Crystal record: Ca3PbSe4 (P4/mmm)

This crystal was built from Ca3SnSe4 (P4/mmm; itself a constructed crystal) by replacing Sn by Pb.

Method
Structure relaxed by r2SCAN in the program VASP. Also run on that structure: the hybrid HSE06 (VASP). Relaxed separately: PBEsol (GPAW) and the machine-learned potential MACE-MPA-0.

Computing times, on virtual CPUs of a shared Intel Xeon server
Method | k-points | One run
r2SCAN (VASP) | 6×6×2 | not given
r2SCAN (GPAW) | 6×6×2 | 13 min on 8 CPUs
PBEsol (GPAW) | 6×6×2 | 4.6 min on 2 CPUs
GLLB-SC (GPAW) | 6×6×2 | 1.7 min on 2 CPUs
TASK (VASP) | 6×6×2 | not given
HSE06 (VASP) | 4×4×1 | not given
sX-LDA (VASP) | 4×4×1 | not given
MACE-MPA-0 | n/a | under 1 s on 1 CPU
One run is the wall time to compute the 8-atom cell from scratch, at fixed geometry with those k-points, plus any analysis of its bands, orbitals and charges, which differs between methods.

Spin-orbit coupling is left out of the properties listed below, though the crystal holds Pb.

Properties
Property | Method and value
Band gap (eV) | r2SCAN gives 1.43, HSE06 gives 1.61, PBEsol gives 0.93
Formation energy (eV/atom) | r2SCAN gives −1.897, PBEsol gives −1.650, MACE-MPA-0 gives −1.666
Volume per atom (Å³) | r2SCAN gives 27.21, PBEsol gives 26.29, MACE-MPA-0 gives 27.65
Bulk modulus (GPa) | r2SCAN gives 52, PBEsol gives 53, MACE-MPA-0 gives 48
Harmonic-mean electron mass (m_e) | r2SCAN gives 0.178, PBEsol gives 0.146
Harmonic-mean hole mass (m_e) | r2SCAN gives 0.19, PBEsol gives 0.15

In r2SCAN the gap is direct; the valence edge is mainly Se p and Pb s; the conduction edge is mainly Pb p and Se s. TASK in the program VASP disagrees on the band gap, giving 2.11 eV.

Stability
At 0 K, PBEsol finds no imaginary vibration at the zone centre.

Structure
The crystal is tetragonal, P4/mmm (No. 123), with a = 4.253 Å, c = 12.035 Å. Its sites are Ca 1a (0, 0, 0), 2h (1/2, 1/2, 0.2480); Se 1c (1/2, 1/2, 0), 1d (1/2, 1/2, 1/2), 2g (0, 0, 0.2451); Pb 1b (0, 0, 1/2). Ca has 6 Se at 2.95 to 3.03 Å; Pb has 6 Se at 3.01 to 3.07 Å.